Relaxed structures from a DFT study of interstitial Cu at the antiphase boundary on (110) in GaP (F-43m); after sliding sideways from the ideal structure

They can include metastable forms, forms that only their symmetry keeps from distorting, and reference structures, such as a clean host or a free molecule. Many lattices were held, and may come from another functional. Learned potentials proposed many of the starting structures, and made any amorphous part.

A periodic cell with the fault and a point defect at one site (1 Cu, 108 Ga and 108 P atoms, charge +1), relaxed in r2SCAN:
217
Lattice="0 10.9329 0 -11.5961 0 0 0 0 34.8195" pbc="T T T"
P -7.715 4.314 0.941
P -3.865 4.309 0.942
P -0.015 4.314 0.941
P -7.714 9.759 0.938
P -3.868 9.783 0.943
P -0.024 9.754 0.939
Cu -9.679 0.23 0.954
Ga -5.791 2.939 0.959
Ga -1.94 2.938 0.959
Ga -9.663 2.998 0.96
Ga -9.665 8.344 0.959
Ga -5.757 8.366 0.962
Ga -1.982 8.363 0.961
Ga -7.69 0.204 2.912
Ga -3.866 0.201 2.88
Ga -0.044 0.203 2.913
P -9.664 1.592 2.931
P -5.786 1.585 2.909
P -1.945 1.586 2.909
Ga -7.727 5.67 2.874
Ga -3.866 5.663 2.875
Ga -0.002 5.67 2.874
P -9.663 7.032 2.922
P -5.797 7.037 2.919
P -1.934 7.036 2.919
P -7.722 4.32 4.797
P -3.865 4.319 4.799
P -0.007 4.321 4.797
P -11.594 9.774 4.809
P -7.73 9.775 4.808
P -3.864 9.785 4.799
Ga -9.663 2.993 4.91
Ga -5.792 2.956 4.863
Ga -1.936 2.956 4.863
Ga -9.662 8.417 4.862
Ga -5.791 8.421 4.861
Ga -1.937 8.421 4.861
Ga -7.724 0.088 6.822
Ga -3.863 0.086 6.819
Ga -0.002 0.088 6.822
P -9.661 1.501 6.779
P -5.794 1.505 6.772
P -1.932 1.506 6.772
Ga -7.726 5.555 6.82
Ga -3.863 5.553 6.819
Ga -0.001 5.556 6.82
P -9.661 6.97 6.772
P -5.794 6.972 6.772
P -1.932 6.972 6.772
P -9.661 2.594 8.699
P -5.795 2.593 8.695
P -1.93 2.593 8.695
Ga -11.595 4.009 8.663
Ga -7.727 4.009 8.663
Ga -3.862 4.009 8.662
P -9.661 8.059 8.694
P -5.795 8.059 8.695
P -1.931 8.059 8.696
Ga -11.594 9.473 8.665
Ga -7.728 9.474 8.665
Ga -3.862 9.475 8.663
Ga -9.66 1.139 10.622
Ga -5.794 1.14 10.619
Ga -1.929 1.14 10.619
Ga -9.66 6.607 10.619
Ga -5.794 6.606 10.619
Ga -1.929 6.607 10.619
P -11.592 5.25 10.666
P -7.727 5.25 10.666
P -3.861 5.249 10.666
P -11.593 10.716 10.667
P -7.727 10.716 10.667
P -3.861 10.716 10.666
P -9.659 2.527 12.548
P -5.794 2.526 12.547
P -1.929 2.527 12.547
P -9.66 7.993 12.546
P -5.794 7.993 12.547
P -1.929 7.993 12.547
Ga -11.592 3.891 12.591
Ga -7.726 3.891 12.591
Ga -3.862 3.891 12.59
Ga -11.592 9.357 12.591
Ga -7.727 9.357 12.591
Ga -3.862 9.357 12.591
Ga -9.66 1.158 14.493
Ga -5.794 1.159 14.493
Ga -1.929 1.159 14.493
P -11.592 5.262 14.507
P -7.727 5.262 14.507
P -3.862 5.261 14.507
Ga -9.66 6.625 14.493
Ga -5.794 6.625 14.493
Ga -1.929 6.625 14.493
P -11.592 10.728 14.507
P -7.727 10.728 14.507
P -3.862 10.728 14.507
P -9.66 2.528 16.429
P -5.795 2.527 16.43
P -1.93 2.528 16.429
Ga -11.593 3.893 16.431
Ga -7.728 3.893 16.431
Ga -3.863 3.893 16.432
P -9.66 7.994 16.429
P -5.795 7.994 16.43
P -1.93 7.994 16.429
Ga -11.593 9.359 16.431
Ga -7.728 9.359 16.431
Ga -3.863 9.36 16.431
Ga -9.662 1.16 18.369
Ga -5.797 1.16 18.37
Ga -1.931 1.16 18.37
P -11.595 5.263 18.351
P -7.729 5.263 18.352
P -3.864 5.263 18.352
Ga -9.662 6.627 18.369
Ga -5.796 6.626 18.37
Ga -1.931 6.627 18.369
P -11.595 10.73 18.351
P -7.729 10.729 18.352
P -3.864 10.729 18.352
P -9.663 2.529 20.312
P -5.798 2.529 20.312
P -1.933 2.529 20.312
Ga -7.73 3.893 20.271
Ga -3.865 3.893 20.271
Ga 0 3.894 20.271
P -9.663 7.996 20.312
P -5.798 7.995 20.312
P -1.933 7.996 20.312
Ga -7.73 9.36 20.271
Ga -3.865 9.36 20.271
Ga 0 9.36 20.27
Ga -9.665 1.143 22.242
Ga -5.799 1.143 22.243
Ga -1.934 1.143 22.243
P -7.732 5.253 22.192
P -3.867 5.253 22.192
P -0.001 5.253 22.192
Ga -9.665 6.61 22.243
Ga -5.799 6.61 22.243
Ga -1.934 6.61 22.243
P -7.732 10.719 22.192
P -3.867 10.719 22.192
P -0.001 10.719 22.192
P -9.666 2.597 24.162
P -5.801 2.597 24.163
P -1.935 2.597 24.163
Ga -7.733 4.012 24.198
Ga -3.868 4.012 24.198
Ga -0.003 4.012 24.198
P -9.666 8.063 24.163
P -5.8 8.063 24.163
P -1.935 8.063 24.163
Ga -7.733 9.478 24.198
Ga -3.868 9.479 24.198
Ga -0.002 9.478 24.197
Ga -7.733 0.092 26.04
Ga -3.868 0.092 26.041
Ga -0.004 0.093 26.039
Ga -7.734 5.559 26.041
Ga -3.868 5.558 26.041
Ga -0.004 5.559 26.04
P -9.667 1.508 26.084
P -5.801 1.509 26.085
P -1.936 1.509 26.085
P -9.667 6.975 26.086
P -5.801 6.975 26.086
P -1.936 6.975 26.086
Ga -9.667 2.964 27.99
Ga -5.801 2.961 27.995
Ga -1.937 2.962 27.995
Ga -9.668 8.428 27.995
Ga -5.801 8.427 27.995
Ga -1.937 8.428 27.995
P -7.734 4.319 28.056
P -3.869 4.319 28.056
P -0.004 4.32 28.056
P -7.734 9.785 28.054
P -3.869 9.786 28.056
P -0.004 9.785 28.054
P -9.667 1.57 29.93
P -5.8 1.576 29.937
P -1.939 1.576 29.938
P -9.667 7.04 29.936
P -5.8 7.042 29.938
P -1.938 7.042 29.937
Ga -7.729 0.209 29.967
Ga -3.869 0.208 29.972
Ga -0.009 0.21 29.967
Ga -7.732 5.678 29.969
Ga -3.869 5.674 29.971
Ga -0.006 5.678 29.969
Ga -9.667 2.978 31.825
Ga -5.796 2.939 31.874
Ga -1.941 2.939 31.874
P -7.725 4.31 31.902
P -3.868 4.308 31.901
P -0.012 4.311 31.903
Ga -9.666 8.401 31.873
Ga -5.795 8.403 31.876
Ga -1.942 8.403 31.876
P -7.734 9.762 31.889
P -3.868 9.774 31.901
P -0.003 9.762 31.888
Ga -7.691 0.203 33.785
Ga -3.867 0.2 33.821
Ga -0.044 0.201 33.785
P -9.665 1.591 33.808
P -5.788 1.585 33.832
P -1.947 1.585 33.832
Ga -7.729 5.67 33.826
Ga -3.868 5.664 33.827
Ga -0.005 5.67 33.827
P -9.665 7.032 33.818
P -5.799 7.039 33.825
P -1.936 7.038 33.824

A periodic cell with the fault and a point defect at one site (1 Cu, 108 Ga and 108 P atoms, charge +1), relaxed in r2SCAN:
217
Lattice="0 10.9329 0 -11.5961 0 0 0 0 34.8195" pbc="T T T"
P -11.587 4.301 0.94
P -7.722 4.302 0.94
P -3.856 4.301 0.94
P -11.586 9.768 0.94
P -7.722 9.768 0.939
P -3.856 9.768 0.94
Ga -9.654 2.938 0.955
Ga -5.789 2.938 0.955
Ga -1.923 2.938 0.956
Ga -9.654 8.404 0.955
Ga -5.789 8.405 0.955
Ga -1.923 8.405 0.955
Ga -11.587 0.205 2.857
Ga -7.722 0.205 2.857
Ga -3.857 0.205 2.857
P -9.655 1.569 2.9
P -5.789 1.57 2.899
P -1.924 1.569 2.9
Ga -11.587 5.671 2.857
Ga -7.722 5.672 2.857
Ga -3.857 5.672 2.857
P -9.655 7.036 2.899
P -5.789 7.036 2.899
P -1.924 7.036 2.899
Ga -9.655 2.954 4.829
Ga -5.79 2.955 4.829
Ga -1.924 2.954 4.829
P -11.588 4.312 4.78
P -7.723 4.312 4.779
P -3.857 4.312 4.779
Ga -9.655 8.421 4.829
Ga -5.79 8.421 4.829
Ga -1.924 8.421 4.829
P -11.588 9.779 4.78
P -7.723 9.779 4.78
P -3.857 9.779 4.78
P -9.655 6.967 6.75
P -5.79 6.967 6.75
P -1.925 6.967 6.75
Ga -11.588 0.086 6.785
Ga -7.723 0.085 6.785
Ga -3.858 0.085 6.785
P -9.656 1.501 6.751
P -5.79 1.501 6.75
P -1.925 1.501 6.751
Ga -11.588 5.553 6.783
Ga -7.723 5.551 6.785
Ga -3.858 5.551 6.784
Ga -11.589 4.003 8.624
Ga -7.723 4.005 8.628
Ga -3.858 4.005 8.628
Ga -11.589 9.471 8.627
Ga -7.722 9.471 8.627
Ga -3.859 9.471 8.627
P -9.655 2.587 8.674
P -5.79 2.588 8.674
P -1.926 2.588 8.674
P -9.655 8.055 8.672
P -5.791 8.054 8.673
P -1.925 8.055 8.672
Ga -9.653 1.131 10.581
Ga -5.791 1.136 10.583
Ga -1.928 1.131 10.581
P -7.722 5.243 10.645
P -3.86 5.243 10.645
P -11.589 5.25 10.638
Ga -9.65 6.602 10.578
Ga -5.791 6.603 10.583
Ga -1.931 6.602 10.579
P -11.589 10.71 10.644
P -7.721 10.708 10.644
P -3.86 10.708 10.644
P -9.646 2.513 12.529
P -5.791 2.517 12.528
P -1.935 2.513 12.529
Ga -11.588 3.848 12.509
P -9.656 7.997 12.516
P -5.791 7.984 12.529
P -1.926 7.996 12.517
Ga -7.719 3.887 12.559
Ga -3.863 3.887 12.559
Ga -11.589 9.358 12.559
Ga -7.717 9.356 12.561
Ga -3.865 9.356 12.561
Ga -9.614 6.622 14.43
Ga -1.966 6.621 14.432
Ga -9.653 1.156 14.475
Ga -5.79 1.164 14.474
Ga -1.928 1.156 14.475
P -11.589 5.235 14.467
P -7.711 5.243 14.497
P -3.87 5.242 14.497
Ga -5.79 6.625 14.468
P -11.589 10.727 14.484
P -7.721 10.724 14.488
P -3.859 10.724 14.489
P -9.643 2.51 16.427
P -5.792 2.516 16.427
P -1.94 2.51 16.427
Ga -11.589 3.831 16.425
Ga -7.718 3.888 16.427
Ga -3.865 3.887 16.427
Cu -11.572 6.609 16.412
P -9.629 8.002 16.427
P -5.788 7.973 16.427
P -1.944 7.998 16.427
Ga -11.587 9.414 16.427
Ga -7.673 9.396 16.426
Ga -3.901 9.392 16.426
Ga -9.653 1.156 18.379
Ga -5.79 1.163 18.38
Ga -1.928 1.156 18.379
P -11.588 5.238 18.379
P -7.711 5.243 18.356
P -3.869 5.242 18.357
Ga -9.613 6.623 18.422
Ga -5.79 6.624 18.386
Ga -1.965 6.622 18.42
P -11.589 10.727 18.37
P -7.721 10.723 18.365
P -3.859 10.722 18.364
P -9.646 2.513 20.324
P -5.79 2.516 20.326
P -1.934 2.513 20.324
Ga -11.588 3.85 20.338
Ga -7.718 3.886 20.294
Ga -3.862 3.886 20.294
P -9.655 7.995 20.337
P -5.79 7.983 20.326
P -1.925 7.994 20.337
Ga -11.589 9.357 20.295
Ga -7.716 9.355 20.293
Ga -3.864 9.355 20.292
P -11.588 5.248 22.213
P -7.722 5.241 22.209
P -3.859 5.241 22.209
P -11.588 10.709 22.21
P -7.72 10.707 22.209
P -3.859 10.706 22.209
Ga -9.653 1.13 22.272
Ga -5.79 1.134 22.271
Ga -1.928 1.131 22.272
Ga -9.65 6.6 22.275
Ga -5.79 6.601 22.271
Ga -1.931 6.601 22.275
P -9.654 2.586 24.178
P -5.79 2.586 24.18
P -1.925 2.586 24.179
Ga -11.588 4.001 24.228
Ga -7.722 4.003 24.226
Ga -3.857 4.003 24.227
P -9.654 8.053 24.182
P -5.79 8.052 24.18
P -1.924 8.053 24.182
Ga -11.587 9.469 24.226
Ga -7.721 9.469 24.226
Ga -3.858 9.469 24.226
Ga -11.587 0.084 26.069
Ga -7.721 0.084 26.069
Ga -3.857 0.084 26.069
P -9.654 1.499 26.102
P -5.789 1.499 26.103
P -1.924 1.499 26.102
Ga -7.721 5.549 26.069
Ga -3.857 5.549 26.07
Ga -11.587 5.551 26.07
P -9.654 6.965 26.104
P -5.789 6.965 26.104
P -1.924 6.965 26.104
Ga -9.653 2.952 28.025
Ga -5.788 2.953 28.025
Ga -1.923 2.952 28.025
Ga -9.654 8.419 28.026
Ga -5.788 8.419 28.025
Ga -1.923 8.419 28.025
P -11.586 4.309 28.074
P -7.721 4.31 28.074
P -3.855 4.31 28.074
P -11.586 9.777 28.074
P -7.721 9.777 28.074
P -3.855 9.777 28.074
Ga -11.586 0.202 29.997
Ga -7.72 0.203 29.996
Ga -3.855 0.203 29.997
P -9.653 1.567 29.954
P -5.788 1.567 29.955
P -1.922 1.567 29.954
Ga -11.586 5.669 29.997
Ga -7.721 5.67 29.997
Ga -3.855 5.669 29.997
P -9.654 7.034 29.955
P -5.788 7.034 29.954
P -1.922 7.033 29.954
Ga -9.653 2.936 31.898
Ga -5.788 2.937 31.898
Ga -1.923 2.936 31.898
P -11.586 4.3 31.914
P -7.721 4.3 31.914
P -3.855 4.3 31.915
Ga -9.653 8.403 31.899
Ga -5.788 8.403 31.898
Ga -1.923 8.402 31.898
P -11.586 9.766 31.915
P -7.721 9.767 31.914
P -3.855 9.767 31.914
Ga -11.586 0.203 33.836
Ga -7.721 0.204 33.836
Ga -3.855 0.204 33.837
P -9.653 1.569 33.837
P -5.788 1.569 33.837
P -1.923 1.569 33.837
Ga -11.586 5.67 33.836
Ga -7.72 5.67 33.836
Ga -3.855 5.67 33.837
P -9.653 7.036 33.837
P -5.788 7.036 33.837
P -1.923 7.036 33.837

A periodic cell with the fault and a point defect at one site (1 Cu, 108 Ga and 108 P atoms, charge +1), relaxed in r2SCAN:
217
Lattice="0 10.9329 0 -11.5961 0 0 0 0 34.8195" pbc="T T T"
Ga -9.657 2.94 0.942
Ga -5.792 2.94 0.943
Ga -1.927 2.94 0.939
P -11.59 4.303 0.93
P -7.725 4.303 0.931
P -3.859 4.304 0.932
Ga -9.656 8.407 0.941
Ga -5.792 8.406 0.943
Ga -1.927 8.407 0.943
P -11.589 9.77 0.932
P -7.724 9.771 0.932
P -3.859 9.77 0.931
Ga -11.59 0.206 2.845
Ga -7.725 0.207 2.847
Ga -3.863 0.207 2.845
Ga -11.588 5.676 2.84
Ga -7.723 5.671 2.845
Ga -3.859 5.672 2.847
P -9.659 1.572 2.892
P -5.793 1.572 2.892
P -1.927 1.57 2.886
P -9.655 7.036 2.888
P -5.791 7.036 2.891
P -1.927 7.037 2.892
Ga -9.651 2.954 4.818
Ga -5.791 2.954 4.82
Ga -1.923 2.959 4.806
P -11.586 4.315 4.766
P -7.723 4.314 4.772
P -3.858 4.313 4.774
Ga -9.657 8.422 4.812
Ga -5.798 8.42 4.817
Ga -1.934 8.428 4.813
P -11.59 9.776 4.769
P -7.727 9.781 4.772
P -3.866 9.78 4.77
P -9.646 1.498 6.742
P -5.786 1.503 6.746
P -1.903 1.479 6.71
Ga -0.02 5.606 6.729
P -9.658 6.973 6.744
P -5.808 6.973 6.745
P -1.956 6.985 6.75
Ga -11.564 0.068 6.779
Ga -7.713 0.082 6.779
Ga -3.855 0.082 6.777
Ga -7.732 5.547 6.778
Ga -3.88 5.556 6.774
Ga -11.552 4.044 8.54
P -2.018 2.544 8.64
Ga -7.736 4.008 8.625
Ga -3.914 4.017 8.622
Ga -11.588 9.467 8.631
Ga -7.723 9.484 8.635
Ga -3.874 9.472 8.624
P -9.664 2.581 8.668
P -5.82 2.581 8.674
P -9.652 8.057 8.669
P -5.799 8.051 8.674
P -1.933 8.064 8.677
Ga -1.994 1.003 10.587
Ga -9.682 1.147 10.604
Ga -5.832 1.151 10.603
Cu -1.085 3.333 10.603
Ga -9.572 6.63 10.591
Ga -5.782 6.608 10.598
Ga -1.943 6.638 10.607
P -7.698 5.222 10.653
P -3.849 5.236 10.655
P -11.562 5.315 10.683
P -7.754 10.713 10.658
P -3.936 10.67 10.664
P -0.003 10.687 10.657
P -5.797 2.516 12.548
P -9.656 7.98 12.544
P -5.807 7.976 12.545
P -9.644 2.516 12.559
P -1.947 2.518 12.573
Ga -7.716 3.893 12.597
Ga -3.886 3.903 12.599
P -1.94 7.994 12.553
Ga -11.592 9.339 12.587
Ga -3.883 9.341 12.605
Ga -7.73 9.36 12.587
Ga -11.514 3.935 12.71
Ga -1.902 1.103 14.54
Ga -9.642 1.15 14.512
Ga -5.792 1.16 14.504
P -7.73 5.252 14.517
P -3.872 5.26 14.518
Ga -9.644 6.636 14.509
Ga -5.805 6.625 14.504
Ga -1.954 6.639 14.507
P -11.565 10.703 14.509
P -7.716 10.717 14.513
P -3.863 10.721 14.512
P -0.003 5.298 14.572
P -9.656 2.519 16.442
P -5.795 2.52 16.44
P -1.928 2.52 16.433
Ga -7.726 3.888 16.448
Ga -3.865 3.887 16.444
P -9.65 7.991 16.446
P -5.793 7.988 16.439
P -1.931 7.993 16.444
Ga -7.72 9.359 16.45
Ga -11.588 3.881 16.47
Ga -11.587 9.348 16.452
Ga -3.863 9.357 16.45
Ga -9.657 1.152 18.391
Ga -5.793 1.156 18.389
Ga -1.928 1.151 18.388
P -11.59 5.258 18.374
P -7.723 5.255 18.363
P -3.858 5.253 18.361
Ga -9.654 6.619 18.39
Ga -5.791 6.619 18.385
Ga -1.929 6.619 18.389
P -11.591 10.722 18.362
P -7.724 10.724 18.365
P -3.862 10.724 18.365
P -9.657 2.521 20.325
P -5.792 2.522 20.325
P -1.927 2.522 20.322
Ga -11.589 3.886 20.296
Ga -7.724 3.886 20.29
Ga -3.859 3.886 20.289
P -9.657 7.988 20.324
P -5.792 7.986 20.322
P -1.927 7.988 20.324
Ga -11.59 9.352 20.289
Ga -7.724 9.352 20.289
Ga -3.86 9.352 20.289
P -11.59 5.246 22.209
P -7.725 5.245 22.204
P -3.859 5.245 22.204
P -11.59 10.711 22.204
P -7.724 10.71 22.204
P -3.859 10.711 22.204
Ga -9.656 1.135 22.263
Ga -5.792 1.135 22.263
Ga -1.927 1.135 22.261
Ga -9.657 6.603 22.263
Ga -5.792 6.602 22.262
Ga -1.927 6.602 22.263
P -9.657 2.59 24.174
P -5.791 2.589 24.174
P -1.926 2.59 24.173
Ga -11.589 4.005 24.22
Ga -7.724 4.005 24.216
Ga -3.859 4.005 24.216
P -9.657 8.057 24.174
P -5.791 8.056 24.174
P -1.926 8.057 24.174
Ga -11.59 9.473 24.217
Ga -7.724 9.472 24.217
Ga -3.859 9.472 24.217
Ga -11.59 0.087 26.059
Ga -7.724 0.086 26.059
Ga -3.859 0.087 26.058
P -9.657 1.502 26.097
P -5.792 1.502 26.097
P -1.926 1.502 26.096
Ga -11.589 5.554 26.06
Ga -7.724 5.553 26.058
Ga -3.859 5.553 26.058
P -9.657 6.969 26.097
P -5.792 6.968 26.096
P -1.926 6.969 26.097
Ga -9.657 2.957 28.013
Ga -5.791 2.957 28.013
Ga -1.925 2.957 28.012
Ga -9.656 8.423 28.013
Ga -5.791 8.423 28.013
Ga -1.925 8.423 28.013
P -11.589 4.314 28.068
P -7.724 4.314 28.067
P -3.858 4.314 28.067
P -11.589 9.781 28.067
P -7.723 9.78 28.067
P -3.858 9.78 28.067
P -9.656 1.572 29.947
P -5.791 1.572 29.947
P -1.926 1.572 29.946
P -9.656 7.038 29.947
P -5.791 7.038 29.947
P -1.926 7.038 29.947
Ga -11.589 0.207 29.986
Ga -7.723 0.207 29.985
Ga -3.858 0.207 29.985
Ga -11.589 5.674 29.986
Ga -7.724 5.674 29.985
Ga -3.858 5.674 29.985
Ga -9.656 2.94 31.886
Ga -5.791 2.941 31.886
Ga -1.925 2.941 31.885
P -11.589 4.304 31.907
P -7.724 4.304 31.906
P -3.858 4.305 31.907
Ga -9.656 8.407 31.886
Ga -5.791 8.407 31.886
Ga -1.925 8.407 31.886
P -11.589 9.771 31.907
P -7.724 9.771 31.907
P -3.858 9.771 31.906
Ga -11.589 0.207 33.825
Ga -7.723 0.207 33.825
Ga -3.859 0.207 33.824
P -9.657 1.572 33.829
P -5.791 1.573 33.828
P -1.926 1.572 33.826
Ga -11.589 5.674 33.825
Ga -7.724 5.673 33.824
Ga -3.859 5.674 33.825
P -9.656 7.039 33.828
P -5.792 7.039 33.829
P -1.926 7.039 33.829

A periodic cell with the fault and a point defect at one site (1 Cu, 108 Ga and 108 P atoms, charge +1), relaxed in r2SCAN:
217
Lattice="0 10.9329 0 -11.5961 0 0 0 0 34.8195" pbc="T T T"
P -11.589 4.303 0.943
P -7.724 4.303 0.944
P -3.858 4.303 0.944
P -11.589 9.77 0.944
P -7.723 9.77 0.944
P -3.858 9.769 0.944
Ga -9.656 2.94 0.963
Ga -5.791 2.94 0.963
Ga -1.925 2.94 0.963
Ga -9.656 8.406 0.963
Ga -5.791 8.406 0.963
Ga -1.925 8.406 0.964
Ga -11.588 0.206 2.864
Ga -7.723 0.206 2.865
Ga -3.858 0.206 2.865
P -9.656 1.571 2.904
P -5.791 1.57 2.904
P -1.925 1.57 2.904
Ga -11.588 5.673 2.864
Ga -7.723 5.672 2.865
Ga -3.858 5.672 2.865
P -9.656 7.037 2.904
P -5.79 7.037 2.904
P -1.925 7.036 2.904
Ga -9.656 2.955 4.837
Ga -5.79 2.955 4.837
Ga -1.924 2.955 4.836
P -11.588 4.313 4.784
P -7.723 4.313 4.785
P -3.857 4.313 4.784
Ga -9.656 8.422 4.837
Ga -5.79 8.422 4.837
Ga -1.924 8.422 4.837
P -11.588 9.78 4.785
P -7.723 9.779 4.784
P -3.857 9.779 4.784
Ga -11.588 0.085 6.793
Ga -7.722 0.085 6.792
Ga -3.857 0.085 6.792
P -9.655 1.5 6.755
P -5.789 1.501 6.755
P -1.924 1.501 6.755
Ga -11.587 5.552 6.791
Ga -7.722 5.551 6.792
Ga -3.856 5.551 6.792
P -9.654 6.967 6.755
P -5.789 6.967 6.755
P -1.924 6.967 6.755
Ga -11.587 4.003 8.632
Ga -7.722 4.003 8.634
Ga -3.856 4.003 8.634
Ga -11.587 9.47 8.635
Ga -7.721 9.47 8.634
Ga -3.856 9.47 8.634
P -9.654 2.587 8.678
P -5.789 2.587 8.678
P -1.923 2.587 8.678
P -9.654 8.054 8.678
P -5.789 8.053 8.678
P -1.923 8.054 8.678
Ga -9.653 1.133 10.588
Ga -5.788 1.133 10.588
Ga -1.923 1.132 10.588
P -11.586 5.242 10.645
P -7.721 5.241 10.648
P -3.855 5.241 10.648
Ga -9.653 6.599 10.587
Ga -5.788 6.598 10.588
Ga -1.923 6.599 10.588
P -11.586 10.708 10.649
P -7.721 10.708 10.648
P -3.856 10.708 10.648
P -9.652 2.517 12.53
P -5.787 2.517 12.53
P -1.923 2.517 12.53
P -9.652 7.985 12.528
P -5.788 7.983 12.529
P -1.923 7.985 12.528
Ga -11.586 3.88 12.556
Ga -7.72 3.883 12.562
Ga -3.855 3.882 12.563
Ga -11.586 9.349 12.563
Ga -7.719 9.349 12.561
Ga -3.856 9.349 12.561
Ga -9.65 1.146 14.463
Ga -1.925 1.146 14.463
Ga -5.787 1.151 14.466
P -11.586 5.259 14.48
P -7.719 5.252 14.491
P -3.856 5.252 14.491
Ga -9.647 6.617 14.461
Ga -5.787 6.618 14.466
Ga -1.928 6.617 14.462
P -11.585 10.719 14.491
P -7.718 10.717 14.489
P -3.857 10.717 14.49
P -9.643 2.511 16.416
P -5.787 2.517 16.415
P -1.931 2.511 16.416
Ga -11.585 3.846 16.351
Ga -7.716 3.886 16.407
Ga -3.859 3.886 16.407
P -9.653 7.993 16.406
P -5.788 7.982 16.416
P -1.922 7.992 16.407
Ga -11.586 9.357 16.409
Ga -7.714 9.355 16.408
Ga -3.861 9.354 16.408
P -11.588 5.225 18.313
P -7.709 5.24 18.348
P -3.869 5.239 18.348
Ga -9.612 6.618 18.317
Ga -1.965 6.617 18.318
P -11.586 10.725 18.336
P -7.718 10.725 18.336
P -3.856 10.723 18.337
Ga -9.651 1.156 18.359
Ga -5.787 1.163 18.357
Ga -1.924 1.155 18.36
Ga -5.788 6.623 18.353
Cu -11.571 6.619 20.241
P -9.641 2.51 20.315
P -5.79 2.514 20.315
P -1.938 2.509 20.316
Ga -11.588 3.83 20.269
Ga -7.716 3.885 20.276
Ga -3.863 3.884 20.276
P -9.627 8.002 20.322
P -5.787 7.972 20.314
P -1.943 7.996 20.322
Ga -11.585 9.413 20.279
Ga -7.671 9.394 20.269
Ga -3.899 9.39 20.269
P -11.588 5.237 22.216
P -7.712 5.229 22.203
P -3.869 5.229 22.203
P -11.588 10.715 22.22
P -7.721 10.709 22.209
P -3.859 10.708 22.209
Ga -9.652 1.137 22.261
Ga -5.789 1.142 22.263
Ga -1.929 1.136 22.262
Ga -9.612 6.608 22.305
Ga -5.79 6.604 22.268
Ga -1.967 6.605 22.305
P -9.649 2.582 24.178
P -5.791 2.584 24.182
P -1.933 2.582 24.178
Ga -7.719 4.005 24.23
Ga -3.863 4.005 24.23
P -9.656 8.065 24.193
P -5.791 8.051 24.18
P -1.927 8.064 24.193
Ga -11.59 9.477 24.233
Ga -7.716 9.476 24.228
Ga -3.866 9.475 24.228
Ga -11.588 3.982 24.269
Ga -11.59 0.088 26.078
Ga -7.721 0.085 26.074
Ga -3.862 0.085 26.075
P -9.656 1.5 26.106
P -5.791 1.502 26.108
P -1.928 1.501 26.106
Ga -3.861 5.55 26.074
Ga -11.589 5.567 26.081
Ga -7.722 5.55 26.074
P -9.653 6.97 26.111
P -5.792 6.968 26.107
P -1.93 6.97 26.111
Ga -9.656 2.954 28.031
Ga -5.792 2.955 28.032
Ga -1.928 2.955 28.031
Ga -9.657 8.423 28.037
Ga -5.792 8.421 28.032
Ga -1.927 8.423 28.037
P -11.59 4.312 28.076
P -7.725 4.313 28.078
P -3.86 4.313 28.079
P -11.59 9.78 28.079
P -7.724 9.779 28.078
P -3.86 9.779 28.079
Ga -11.59 0.206 30.004
Ga -7.724 0.206 30.003
Ga -3.86 0.206 30.004
P -9.658 1.57 29.958
P -5.792 1.57 29.959
P -1.927 1.57 29.959
Ga -11.59 5.672 30.003
Ga -7.725 5.672 30.004
Ga -3.86 5.672 30.004
P -9.658 7.036 29.96
P -5.792 7.036 29.959
P -1.927 7.036 29.961
Ga -9.657 2.939 31.906
Ga -5.792 2.939 31.907
Ga -1.926 2.939 31.906
P -11.589 4.302 31.918
P -7.724 4.303 31.919
P -3.859 4.303 31.919
Ga -9.657 8.406 31.907
Ga -5.792 8.406 31.906
Ga -1.926 8.406 31.908
P -11.589 9.77 31.919
P -7.724 9.77 31.918
P -3.859 9.769 31.919
Ga -11.589 0.206 33.844
Ga -7.723 0.206 33.844
Ga -3.858 0.206 33.844
P -9.656 1.572 33.841
P -5.791 1.571 33.842
P -1.925 1.571 33.841
Ga -11.589 5.672 33.843
Ga -7.723 5.672 33.844
Ga -3.858 5.672 33.845
P -9.656 7.038 33.842
P -5.791 7.038 33.841
P -1.926 7.038 33.842
